Relaxed surfaces of TiZrN4Zn2 (Pm)

Miller indices refer to the conventional cell with roughly a = 5.5 Å, b = 3.1 Å, c = 5.2 Å, beta = 89.8°. A slab's termination, or an adsorbate's site, needn't be the most stable one. Unless it was free, the lattice is the bulk crystal's, which may come from another functional.

A (010) slab (16 N, 4 Ti, 8 Zn and 4 Zr atoms), relaxed in r2SCAN+rVV10 with the first 16 atoms held:
32
Lattice="5.1939 0 0 0.0206 5.4563 0 0 0 25.9732" pbc="T T F"
Ti 0 0 10.635
N 0.915 1.679 10.635
Zn 2.825 1.723 10.635
N 3.822 3.598 10.635
N 3.86 0.834 12.203
Zr 5.115 2.708 12.203
Zn 2.821 4.536 12.203
N 0.886 4.598 12.203
Ti 0 0 13.77
N 0.915 1.679 13.77
Zn 2.825 1.723 13.77
N 3.822 3.598 13.77
N 3.86 0.834 15.338
Zr 5.115 2.708 15.338
Zn 2.821 4.536 15.338
N 0.886 4.598 15.338
Zn 2.443 2.5 7.22
N 0.868 1.496 7.356
N 3.809 3.783 7.474
Ti 4.987 5.421 7.727
Zr 5.098 2.644 8.878
N 0.867 4.556 9.029
N 3.879 0.83 9.055
Zn 2.787 4.58 9.104
Zn 2.814 1.764 16.88
N 0.909 1.7 17.024
N 3.857 3.61 17.037
Ti 0.033 5.346 17.123
N 3.863 0.887 18.421
Zr 5.036 2.612 18.444
Zn 2.695 4.893 18.376
N 0.921 4.408 18.502

A (010) slab (24 N, 6 Ti, 12 Zn and 6 Zr atoms), relaxed in r2SCAN+rVV10 with the first 16 atoms held:
48
Lattice="5.1939 0 0 0.0206 5.4563 0 0 0 32.2436" pbc="T T F"
Ti 0 0 13.77
N 0.915 1.679 13.77
Zn 2.825 1.723 13.77
N 3.822 3.598 13.77
N 3.86 0.834 15.338
Zr 5.115 2.708 15.338
Zn 2.821 4.536 15.338
N 0.886 4.598 15.338
Ti 0 0 16.906
N 0.915 1.679 16.906
Zn 2.825 1.723 16.906
N 3.822 3.598 16.906
N 3.86 0.834 18.473
Zr 5.115 2.708 18.473
Zn 2.821 4.536 18.473
N 0.886 4.598 18.473
Zn 2.424 2.485 7.197
N 0.844 1.484 7.324
N 3.777 3.787 7.446
Ti 4.958 5.413 7.718
Zr 5.07 2.636 8.818
N 3.837 0.842 9.019
N 0.83 4.547 9.024
Zn 2.748 4.604 9.065
N 0.898 1.677 10.556
Zn 2.8 1.777 10.591
N 3.778 3.598 10.603
Ti 5.198 5.444 10.674
Zr 5.113 2.697 12.119
N 3.844 0.83 12.153
Zn 2.826 4.518 12.196
N 0.9 4.591 12.181
Zn 2.832 1.733 20.024
N 0.927 1.679 20.087
N 3.836 3.617 20.104
Ti 5.213 5.411 20.132
N 3.81 0.868 21.596
Zr 5.15 2.641 21.644
Zn 2.814 4.585 21.598
N 0.887 4.574 21.688
Zn 2.812 1.765 23.185
N 0.907 1.66 23.35
N 3.861 3.593 23.367
Ti 5.21 5.292 23.48
N 3.843 0.859 24.724
Zn 2.689 4.844 24.664
Zr 5.033 2.569 24.766
N 0.91 4.377 24.847
